Relaxed structures from a DFT study of these cases:
- an O vacancy near the interface of amorphous HfO2 on amorphous In3GaZn2O8
- an O vacancy with added H near the interface of amorphous HfO2 on amorphous In3GaZn2O8

They can include metastable forms and reference structures, such as a clean host or a free molecule. Learned potentials proposed many of the starting structures, and made any amorphous part.

A periodic cell (Ga10HHf40In30O159Zn20, charge +3), relaxed in r2SCAN:
260
Lattice="11 0 0 0 11 0 0 0 26.6804" pbc="T T T"
O 5.232 3.349 0.076
In 1.739 9.253 0.235
O 4.361 5.857 0.373
O 5.079 10.938 0.521
Ga 0.816 4.097 0.726
O 3.498 8.344 0.817
In 9.611 1.823 0.944
O 10.482 5.408 0.926
Zn 5.091 1.742 1.12
O 0.435 7.777 1.136
O 7.044 5.379 1.462
Zn 6.924 7.464 1.479
O 7.326 9.728 1.588
O 8.873 7.405 1.693
In 9.633 9.424 1.793
O 0.599 2.606 1.915
O 1.956 5.092 1.918
O 0.739 10.199 1.9
In 1.905 0.94 1.98
Zn 5.745 4.081 2.029
In 4.868 9.571 2.093
In 3.657 6.578 2.155
In 8.898 5.264 2.364
Ga 0.737 6.449 2.417
O 9.254 0.401 2.488
O 3.594 2.101 2.481
Zn 7.223 0.393 2.585
O 6.404 2.236 2.56
O 9.157 3.206 2.826
O 5.39 7.653 2.83
Zn 3.055 3.828 3.12
O 3.133 10.473 3.108
O 4.659 5.009 3.386
O 2.1 7.315 3.387
O 10.516 5.925 3.684
In 1.543 9.242 3.695
O 5.694 10.707 3.835
O 10.336 9.124 3.947
Zn 4.21 0.966 4.038
Zn 7.649 2.615 3.967
In 0.02 3.275 3.958
O 0.703 1.17 4.285
O 7.965 5.597 4.329
In 9.898 0.131 4.524
O 1.861 3.936 4.602
In 5.883 6.497 4.575
In 9.271 7.419 4.606
O 7.341 8.131 4.837
O 7.989 0.802 4.888
In 6.526 9.847 5.542
O 3.417 1.631 5.676
O 9.912 3.583 5.722
O 3.852 6.743 5.706
O 7.11 3.268 5.789
O 1.992 9.369 5.837
Ga 8.339 4.673 5.9
In 2.677 5.087 6.033
In 1.626 0.708 6.148
O 6.47 5.829 6.497
O 10.67 10.88 6.541
O 10.029 7.689 6.554
Ga 3.395 8.293 6.592
In 7.62 1.477 6.843
O 5.135 8.901 6.909
Zn 0.333 9.023 6.973
Zn 5.888 4.115 7.099
O 7.649 10.394 7.215
O 3.967 3.98 7.347
Ga 3.96 2.043 7.408
O 1.194 5.254 7.437
O 5.663 1.399 7.522
H 3.912 10.676 7.498
In 10.744 3.789 7.679
O 8.894 5.12 7.66
Zn 5.921 7.192 7.722
O 3.132 0.146 7.85
O 0.981 2.001 7.886
Ga 9.233 6.913 7.977
O 8.984 2.197 8.237
O 2.748 7.995 8.309
In 10.347 0.539 8.551
O 7.67 7.612 8.707
Zn 1.526 6.535 8.818
O 0.528 9.683 8.886
O 6.283 3.675 9.079
In 7.198 9.68 9.086
O 10.629 7.051 9.294
O 3.851 2.382 9.437
Zn 5.752 1.766 9.472
O 5.324 6.424 9.498
In 2.557 9.829 9.543
Zn 1.832 2 9.62
In 8.264 3.694 9.643
In 4.311 4.471 9.613
O 9.135 10.166 9.742
O 10.319 4.251 9.813
O 6.768 0.414 10.24
O 2.687 5.702 10.222
Ga 10.411 8.861 10.238
O 4.532 9.476 10.262
O 10.605 1.266 10.509
In 3.897 7.462 10.691
O 2.343 0.467 10.794
Ga 9.968 5.94 10.791
In 7.007 6.981 10.831
O 8.137 5.295 11.103
O 2.051 8.339 11.093
O 9.255 7.653 11.228
O 6.913 8.985 11.184
In 8.686 0.643 11.33
O 1.735 2.995 11.284
O 8.51 2.736 11.578
Ga 5.613 10.317 11.553
In 10.674 3.058 11.788
O 4.142 4.037 11.904
Zn 0.807 0.322 11.989
In 3.522 1.875 12.008
O 10.788 9.629 11.991
In 2.119 4.861 12.137
O 10.958 5.269 12.18
O 5.231 6.777 12.306
O 5.396 1.05 12.356
Zn 8.105 4.18 12.894
In 1.205 8.318 12.975
In 8.958 8.752 13.012
O 7.996 10.701 13.03
Ga 5.031 5.109 13.137
O 10.66 1.415 13.171
O 5.145 9.819 13.445
O 2.466 0.868 13.536
O 2.159 6.444 13.505
O 6.431 4.135 13.722
O 1.146 3.783 13.889
O 7.602 7.546 13.935
O 10.524 7.513 13.914
Zn 5.771 8.005 13.888
Hf 6.282 0.426 14.283
O 9.315 4.507 14.344
Hf 0.066 5.597 14.413
Zn 3.386 10.327 14.4
O 2.25 8.739 14.729
Zn 9.697 0.627 14.806
Hf 1.106 1.938 14.768
O 4.313 5.292 14.85
O 5.167 1.963 15.084
Hf 3.092 6.929 15.413
O 0.409 10.852 15.356
O 7.965 0.388 15.463
Zn 8.279 6.754 15.531
O 4.862 7.953 15.602
O 10.381 2.344 15.73
Hf 5.806 3.924 15.738
O 1.502 5.771 15.971
O 5.61 10.679 16.042
O 2.418 2.419 16.21
O 9.986 5.954 16.218
O 7.475 2.82 16.335
O 6.946 5.462 16.344
O 2.992 10.791 16.287
Hf 9.247 3.884 16.427
Hf 1.315 9.714 16.731
Hf 4.269 1.248 16.839
O 7.621 7.963 17.005
Hf 5.767 8.917 17.172
O 4.646 3.447 17.304
O 2.446 7.832 17.288
Hf 7.787 0.988 17.385
O 10.751 8.289 17.394
O 0.085 4.117 17.615
Hf 0.605 6.427 17.723
O 9.465 10.721 17.684
Hf 1.97 3.353 17.921
O 8.601 4.668 18.203
O 5.902 1.29 18.26
O 9.205 2.115 18.288
Hf 7.061 6.029 18.331
Hf 8.995 8.838 18.34
O 5.256 7.376 18.377
O 4.456 9.892 18.5
O 7.171 10.056 18.454
O 1.26 10.679 18.496
O 3.334 1.92 18.668
O 2.156 5.184 18.767
O 0.871 2.152 19.135
Hf 10.463 0.58 19.269
O 5.954 4.834 19.33
Hf 5.211 3.024 19.44
Hf 3.587 8.147 19.397
Hf 10.019 3.703 19.466
O 10.651 5.882 19.531
O 8.31 7.212 19.478
O 1.47 7.72 19.746
O 9.988 9.494 20.007
Hf 5.859 10.693 20.017
Hf 2.482 0.694 20.102
O 6.814 2.454 20.465
O 4.501 1.045 20.715
O 9.803 1.961 20.727
O 8.684 4.543 20.748
Hf 1.509 5.788 20.69
O 3.606 6.591 20.705
O 2.696 9.721 20.743
O 5.055 9.029 20.888
O 0.62 0.2 21.027
O 0.464 4.003 21.063
O 4.304 3.701 21.176
Hf 9.267 6.388 21.162
Hf 0.684 9.084 21.21
O 7.309 10.661 21.343
O 2.292 1.94 21.732
O 0.091 6.99 21.901
Hf 7.451 3.495 21.976
Hf 0.3 2.158 22.101
O 7.99 7.657 22.087
Hf 4.39 5.497 22.266
O 6.407 5.228 22.398
O 2.248 5.622 22.584
Hf 3.893 9.129 22.59
Hf 4.143 2.156 22.673
Hf 8.194 9.567 22.66
O 1.955 8.557 22.835
O 10.213 9.414 22.807
O 4.197 0.019 23.123
O 8.857 5.444 23.113
O 6.189 2.357 23.248
O 8.902 2.658 23.248
O 4.824 7.395 23.297
O 0.608 0.683 23.747
O 4.063 4.053 23.695
O 0.436 3.262 23.834
Hf 7.234 6.65 23.8
Hf 1.355 6.87 23.86
O 8.627 10.965 24.228
O 7.268 8.711 24.277
Hf 9.726 4.224 24.524
O 3.228 1.829 24.582
Hf 7.555 1.719 24.656
Hf 10.493 10.272 24.699
O 10.922 5.926 24.939
O 3.682 9.196 24.892
O 6.12 0.245 24.954
O 5.744 5.816 25.019
O 2.818 6.318 25.096
Hf 4.114 0.109 25.26
Hf 1.183 1.91 25.283
O 0.548 8.511 25.261
O 8.025 3.538 25.469
O 8.374 6.325 25.536
Hf 4.508 7.432 25.642
Hf 3.874 4.397 25.665
Hf 7.243 9.957 26.148
O 10.858 0.578 26.221
O 10.583 3.139 26.212
O 2.172 3.542 26.276
Zn 6.925 4.882 26.283
O 9.257 9.193 26.279
Hf 10.032 7.139 26.377
O 2.405 0.333 26.542
O 7.943 0.99 26.614
O 6.085 8.294 26.579

A periodic cell (Ga10HHf40In30O159Zn20, charge +3), relaxed in r2SCAN:
260
Lattice="11 0 0 0 11 0 0 0 26.6804" pbc="T T T"
O 5.253 3.311 0.013
In 1.736 9.235 0.263
O 4.328 5.791 0.369
O 5.082 10.928 0.504
Ga 0.831 4.065 0.735
O 3.477 8.26 0.78
In 9.629 1.809 0.93
O 10.51 5.378 0.943
Zn 5.002 1.743 1.067
O 0.434 7.746 1.137
O 7.005 5.337 1.443
Zn 6.933 7.408 1.449
O 7.417 9.627 1.501
O 8.886 7.331 1.701
In 9.63 9.374 1.8
O 0.552 2.606 1.904
O 0.712 10.165 1.932
In 1.842 0.926 1.986
Zn 5.721 4.048 2.047
O 1.934 4.985 2.048
In 4.876 9.467 1.987
Zn 7.224 0.414 2.233
In 3.654 6.504 2.162
In 8.856 5.226 2.345
O 3.525 2.113 2.432
Ga 0.727 6.411 2.406
O 9.249 0.383 2.466
O 6.348 2.209 2.514
O 9.105 3.173 2.796
O 5.406 7.579 2.815
O 3.142 10.39 2.957
Zn 3.017 3.763 3.293
O 4.619 4.943 3.428
O 2.095 7.267 3.371
O 5.804 10.662 3.579
O 10.554 5.787 3.698
In 1.584 9.209 3.726
Zn 4.285 0.853 3.774
Zn 7.641 2.437 3.92
In 10.955 3.44 3.928
O 10.31 9.071 3.942
O 0.685 1.304 4.175
O 7.969 5.564 4.317
In 9.992 0.129 4.478
In 5.859 6.44 4.61
In 9.3 7.336 4.654
O 8.041 0.651 4.908
O 1.888 3.681 4.926
O 7.333 7.987 4.964
In 6.707 9.857 5.284
O 3.536 1.253 5.492
O 7.106 3.071 5.706
O 9.863 3.585 5.733
O 3.947 6.815 5.719
O 1.942 9.23 5.801
Ga 8.172 4.596 5.913
In 1.576 1.547 6.048
In 2.717 5.177 6.165
O 6.387 5.44 6.431
O 4.83 9.59 6.403
O 10.799 0.134 6.506
Ga 3.41 8.367 6.545
O 10.022 7.846 6.557
Ga 4.4 0.323 6.79
In 7.729 1.376 6.862
Zn 5.564 3.56 6.899
Zn 0.349 9.217 6.899
O 7.51 10.309 7.191
O 5.665 1.486 7.396
O 1.076 5.499 7.355
O 3.888 4.187 7.534
O 8.855 5.216 7.605
In 10.68 3.978 7.678
O 0.938 2.259 7.943
Zn 6.336 6.319 8.044
Ga 9.323 6.982 7.968
O 3.09 0.355 8.109
O 8.967 2.202 8.274
O 2.918 8.047 8.321
In 10.429 0.613 8.555
H 3.443 1.062 8.709
O 7.714 7.528 8.73
Zn 1.584 6.638 8.822
O 0.534 9.713 8.863
O 6.29 3.653 8.997
In 7.215 9.575 9.08
O 10.661 7.1 9.33
Zn 5.712 1.775 9.375
Zn 1.848 2.133 9.642
In 4.301 4.42 9.618
In 2.531 9.827 9.587
In 8.212 3.693 9.68
O 5.454 6.308 9.732
O 9.139 10.174 9.681
O 3.917 2.334 9.837
O 10.249 4.313 9.806
O 6.731 0.397 10.136
O 2.704 5.732 10.202
Ga 10.409 8.892 10.23
O 4.515 9.5 10.294
O 10.543 1.294 10.523
In 3.939 7.467 10.666
O 2.265 0.496 10.791
Ga 9.949 5.977 10.808
O 2.059 8.306 11.083
In 8.606 0.648 11.247
O 8.142 5.295 11.17
In 7.036 7.003 11.153
O 6.905 9.022 11.171
O 1.667 3.052 11.309
O 9.248 7.688 11.264
Ga 5.619 10.359 11.541
O 8.474 2.732 11.604
In 10.628 3.087 11.798
Zn 0.767 0.371 11.973
In 3.571 1.914 11.975
O 4.09 4.102 11.995
O 10.815 9.642 11.979
In 2.098 4.914 12.122
O 10.943 5.304 12.195
O 5.468 1.068 12.369
O 5.175 6.846 12.41
Zn 8.09 4.178 12.925
In 1.239 8.343 12.975
O 8.023 10.72 13.002
In 9.025 8.813 13.06
O 10.704 1.464 13.194
Ga 4.981 5.156 13.203
O 2.54 0.947 13.548
O 2.153 6.468 13.533
O 5.165 9.86 13.473
O 6.412 4.192 13.741
O 7.61 7.524 13.835
O 1.159 3.847 13.927
Zn 5.784 8.063 13.941
O 10.55 7.57 13.951
Hf 6.318 0.449 14.275
O 9.315 4.532 14.354
Hf 0.078 5.629 14.427
Zn 3.397 10.38 14.392
Hf 1.155 1.999 14.75
O 2.278 8.773 14.735
Zn 9.752 0.673 14.814
O 4.312 5.315 14.934
O 5.19 1.975 15.09
O 8.02 0.388 15.437
Hf 3.104 6.954 15.436
O 0.459 10.882 15.352
Zn 8.268 6.747 15.487
O 4.878 7.984 15.632
O 10.423 2.372 15.74
Hf 5.824 3.925 15.748
O 1.506 5.808 15.989
O 5.691 10.716 16.082
O 2.454 2.433 16.224
O 9.988 5.967 16.228
O 7.497 2.814 16.325
O 6.972 5.465 16.346
O 3.042 10.792 16.301
Hf 9.263 3.892 16.425
Hf 1.344 9.734 16.716
Hf 4.305 1.256 16.849
O 7.646 7.98 16.968
Hf 5.793 8.936 17.187
O 4.687 3.445 17.328
O 2.49 7.848 17.313
Hf 7.799 0.968 17.364
O 10.786 8.297 17.387
O 0.097 4.121 17.624
Hf 0.615 6.433 17.736
O 9.487 10.71 17.666
Hf 1.978 3.345 17.932
O 8.608 4.651 18.208
O 5.929 1.288 18.279
O 9.209 2.093 18.291
Hf 7.072 6.024 18.332
Hf 9.02 8.829 18.32
O 5.29 7.38 18.388
O 4.48 9.896 18.519
O 7.203 10.049 18.475
O 1.281 10.678 18.494
O 3.352 1.92 18.678
O 2.171 5.179 18.769
O 0.877 2.14 19.137
Hf 10.473 0.565 19.262
Hf 5.234 3.019 19.441
O 5.98 4.834 19.353
Hf 3.595 8.14 19.378
Hf 10.024 3.683 19.461
O 10.655 5.868 19.537
O 8.33 7.205 19.465
O 1.466 7.702 19.738
O 10.002 9.485 19.996
Hf 5.888 10.693 20.032
Hf 2.501 0.676 20.094
O 6.822 2.434 20.488
O 4.515 1.031 20.723
O 9.813 1.941 20.729
O 8.693 4.52 20.75
Hf 1.515 5.771 20.685
O 3.613 6.593 20.695
O 2.711 9.697 20.732
O 5.083 9.029 20.901
O 0.638 0.181 21.021
O 0.475 3.985 21.059
O 4.301 3.685 21.161
Hf 9.276 6.365 21.15
Hf 0.697 9.069 21.197
O 7.333 10.654 21.37
O 2.305 1.92 21.729
O 0.094 6.969 21.905
Hf 7.475 3.469 21.989
Hf 0.317 2.137 22.091
O 7.997 7.623 22.087
Hf 4.397 5.48 22.24
O 6.411 5.193 22.403
O 2.26 5.607 22.571
Hf 3.905 9.105 22.581
Hf 4.153 2.139 22.664
Hf 8.207 9.531 22.662
O 1.962 8.538 22.823
O 10.222 9.394 22.802
O 4.19 0.003 23.119
O 8.858 5.397 23.113
O 6.201 2.337 23.265
O 8.912 2.61 23.263
O 4.827 7.361 23.291
O 0.623 0.656 23.743
O 4.065 4.034 23.667
O 0.452 3.237 23.825
Hf 7.24 6.597 23.799
Hf 1.356 6.851 23.844
O 7.279 8.655 24.276
O 8.63 10.908 24.265
Hf 9.737 4.184 24.523
O 3.248 1.822 24.593
Hf 7.554 1.68 24.663
Hf 10.522 10.233 24.695
O 6.133 0.194 24.935
O 10.926 5.897 24.927
O 3.703 9.166 24.877
O 5.745 5.783 25.023
O 2.813 6.275 25.078
Hf 4.123 0.078 25.248
Hf 1.192 1.883 25.276
O 0.583 8.482 25.259
O 8.045 3.487 25.485
O 8.38 6.277 25.543
Hf 3.869 4.349 25.635
Hf 4.487 7.383 25.623
Hf 7.28 9.877 26.085
O 10.86 0.551 26.217
O 10.598 3.115 26.194
O 9.293 9.128 26.25
O 2.175 3.517 26.286
Zn 6.899 4.803 26.273
Hf 10.044 7.098 26.365
O 2.399 0.298 26.532
O 6.053 8.273 26.577
O 7.923 0.945 26.654

A periodic cell (Ga10HHf40In30O159Zn20, charge +1), relaxed in r2SCAN:
260
Lattice="11 0 0 0 11 0 0 0 26.6804" pbc="T T T"
O 7.937 0.981 0.009
O 4.377 5.708 0.348
In 1.72 9.255 0.264
O 5.076 10.985 0.518
O 3.449 8.231 0.741
Ga 0.872 4.12 0.759
O 10.446 5.366 0.846
Zn 5.125 1.888 0.939
In 9.686 1.848 0.967
O 0.343 7.847 1.162
O 7.011 5.28 1.443
Zn 6.908 7.405 1.44
O 7.513 9.613 1.422
O 8.845 7.325 1.604
In 9.659 9.38 1.786
In 1.97 1.013 1.942
O 0.607 2.635 1.934
O 1.886 5.19 1.912
O 0.766 10.271 1.918
In 4.796 9.474 1.956
Zn 7.279 0.403 2.127
In 3.639 6.413 2.15
O 3.616 2.27 2.231
In 8.899 5.264 2.346
Zn 5.919 4.105 2.441
Ga 0.746 6.543 2.45
O 9.267 0.412 2.472
O 6.378 2.228 2.515
O 5.367 7.583 2.747
O 9.157 3.202 2.792
O 3.199 10.553 3.022
O 2.141 7.423 3.325
O 5.899 10.616 3.409
Zn 4.648 1.061 3.514
O 4.647 5.008 3.534
O 10.513 5.954 3.667
In 1.572 9.346 3.692
Zn 3.346 3.501 3.756
Zn 7.754 2.413 3.939
O 10.264 9.119 3.898
In 0.038 3.436 3.991
O 7.923 5.656 4.267
O 0.66 1.335 4.358
In 9.911 0.156 4.512
In 9.212 7.416 4.646
In 5.787 6.598 4.654
O 1.864 4.078 4.78
O 7.249 8.123 4.941
O 7.967 0.699 4.95
O 4.327 2.201 5.012
In 6.56 9.985 5.288
O 7.11 3.111 5.65
O 9.839 3.706 5.683
O 3.861 7.044 5.682
O 1.761 9.392 5.767
Ga 8.108 4.662 5.871
In 2.574 5.419 6.192
O 4.556 10.041 6.209
In 1.476 1.024 6.286
O 6.293 5.481 6.34
Ga 4.013 0.93 6.363
Zn 5.331 3.574 6.468
Ga 3.319 8.615 6.458
O 10.564 0.026 6.557
O 9.88 7.87 6.567
In 7.516 1.453 6.955
Zn 0.235 9.151 6.978
O 7.386 10.363 7.164
O 5.42 1.625 7.338
O 3.81 4.302 7.401
O 8.762 5.256 7.548
O 0.993 5.512 7.498
In 10.573 3.947 7.683
O 0.785 2.156 8.024
Ga 9.13 7.009 7.962
H 4.675 10.179 8.035
O 8.961 2.295 8.162
Zn 6.344 6 8.15
O 2.766 8.14 8.174
In 10.234 0.571 8.598
O 6.295 4.046 8.836
O 7.517 7.533 8.753
O 0.517 9.795 8.851
Zn 1.472 6.7 8.961
In 7.058 9.692 9.048
O 4.671 10.281 9.011
Zn 5.273 1.279 9.259
O 10.415 7.038 9.315
In 4.285 4.438 9.44
Zn 1.956 2.072 9.513
In 2.555 9.643 9.647
O 7.069 0.853 9.677
In 8.017 3.487 9.729
O 9.069 9.996 9.733
O 10.076 4.24 9.83
O 5.25 6.406 9.818
O 3.891 2.421 9.857
O 2.637 5.608 10.224
Ga 10.496 8.806 10.261
O 10.36 1.184 10.572
O 2.273 0.433 10.653
O 1.38 8.024 10.708
Ga 9.814 5.924 10.807
In 6.996 7.065 10.953
O 6.481 9.096 11.002
In 8.419 0.562 11.235
O 8.024 5.275 11.183
In 3.781 7.124 11.161
O 1.588 2.912 11.277
O 9.13 7.681 11.348
O 3.615 9.148 11.548
O 8.377 2.68 11.697
In 10.52 3.016 11.652
Zn 0.745 0.393 11.863
In 3.574 1.895 11.927
Ga 5.197 10.036 11.88
O 4.029 4.031 12.117
In 2.019 4.765 12.113
O 10.833 9.666 12.083
O 10.868 5.235 12.197
O 5.405 0.84 12.257
O 5.439 6.737 12.559
In 1.337 8.311 12.816
Zn 8.027 4.211 12.908
O 7.972 10.626 13.004
O 2.63 6.585 13.138
In 9.146 8.797 13.133
O 10.78 1.5 13.19
Ga 4.977 5.065 13.269
O 2.577 0.944 13.523
O 6.387 4.056 13.805
O 5.227 9.793 13.774
O 10.711 7.48 13.883
O 1.232 3.916 13.973
O 7.754 7.681 14.1
Zn 5.898 7.937 14.086
Hf 6.386 0.417 14.306
O 9.217 4.513 14.403
Hf 10.967 5.56 14.4
Zn 3.347 10.373 14.387
Hf 1.2 2.024 14.703
O 2.272 8.738 14.665
Zn 9.829 0.692 14.765
O 4.322 5.291 15.005
O 5.192 1.907 15.109
O 8.111 0.41 15.406
Hf 3.146 6.982 15.382
O 0.524 10.905 15.383
Zn 8.306 6.711 15.613
O 10.475 2.395 15.71
O 4.908 7.949 15.729
Hf 5.822 3.889 15.793
O 1.488 5.907 15.83
O 2.477 2.358 16.233
O 5.886 10.758 16.211
O 9.997 5.922 16.255
O 3.131 10.698 16.315
O 7.488 2.776 16.371
O 6.948 5.445 16.39
Hf 9.263 3.832 16.452
Hf 1.372 9.713 16.721
Hf 4.348 1.192 16.889
O 7.658 7.938 17.069
O 2.509 7.822 17.284
Hf 5.831 8.926 17.251
Hf 7.806 0.906 17.355
O 4.661 3.393 17.356
O 10.81 8.272 17.385
O 0.154 4.11 17.6
Hf 0.66 6.399 17.679
O 9.503 10.681 17.671
Hf 2.035 3.308 17.924
O 8.637 4.642 18.216
O 5.964 1.272 18.336
O 9.245 2.082 18.255
Hf 7.094 6.015 18.369
Hf 9.061 8.803 18.362
O 5.327 7.389 18.464
O 4.508 9.912 18.538
O 7.247 10.026 18.543
O 1.303 10.661 18.491
O 3.372 1.867 18.689
O 2.201 5.18 18.717
O 0.905 2.131 19.127
Hf 10.498 0.564 19.254
O 5.984 4.815 19.349
Hf 3.62 8.153 19.408
Hf 5.254 2.998 19.469
Hf 10.068 3.681 19.452
O 10.693 5.871 19.509
O 8.362 7.185 19.506
O 1.506 7.719 19.745
O 10.028 9.488 20.011
Hf 2.518 0.669 20.117
Hf 5.919 10.705 20.066
O 6.845 2.445 20.519
O 4.535 1.04 20.741
O 9.839 1.944 20.716
O 8.727 4.505 20.733
Hf 1.542 5.778 20.657
O 3.636 6.572 20.663
O 2.736 9.704 20.748
O 5.101 9.036 20.92
O 0.651 0.179 21.018
O 0.505 3.991 21.041
O 4.285 3.687 21.142
Hf 9.309 6.347 21.169
Hf 0.719 9.069 21.212
O 7.361 10.671 21.395
O 2.313 1.92 21.73
O 0.119 6.981 21.886
Hf 7.517 3.482 22.017
Hf 0.331 2.135 22.104
O 8.052 7.624 22.1
Hf 4.409 5.488 22.229
O 6.422 5.196 22.379
O 2.271 5.639 22.546
Hf 3.926 9.119 22.613
Hf 4.172 2.149 22.666
Hf 8.224 9.54 22.684
O 1.982 8.556 22.828
O 10.239 9.401 22.808
O 4.22 0.021 23.117
O 8.859 5.358 23.094
O 6.211 2.363 23.261
O 8.922 2.605 23.296
O 4.827 7.354 23.271
O 4.04 4.049 23.624
O 0.614 0.676 23.732
O 0.474 3.255 23.814
Hf 7.25 6.595 23.794
Hf 1.37 6.867 23.85
O 7.255 8.658 24.254
O 8.624 10.926 24.28
Hf 9.766 4.19 24.549
O 3.242 1.828 24.561
Hf 7.527 1.727 24.718
Hf 10.524 10.241 24.707
O 6.15 0.202 24.943
O 10.926 5.917 24.892
O 3.764 9.177 24.859
O 5.758 5.788 24.998
O 2.818 6.282 25.066
O 0.623 8.5 25.245
Hf 4.146 0.1 25.256
Hf 1.204 1.889 25.28
O 8.099 3.521 25.518
O 8.373 6.304 25.495
Hf 3.893 4.297 25.601
Hf 4.493 7.361 25.623
Hf 7.307 9.867 26.062
O 10.873 0.549 26.218
O 5.397 3.126 26.226
O 10.652 3.105 26.194
O 9.311 9.13 26.183
O 2.202 3.498 26.295
Zn 6.819 4.731 26.297
Hf 10.014 7.085 26.364
O 2.411 0.303 26.495
O 6.038 8.292 26.565
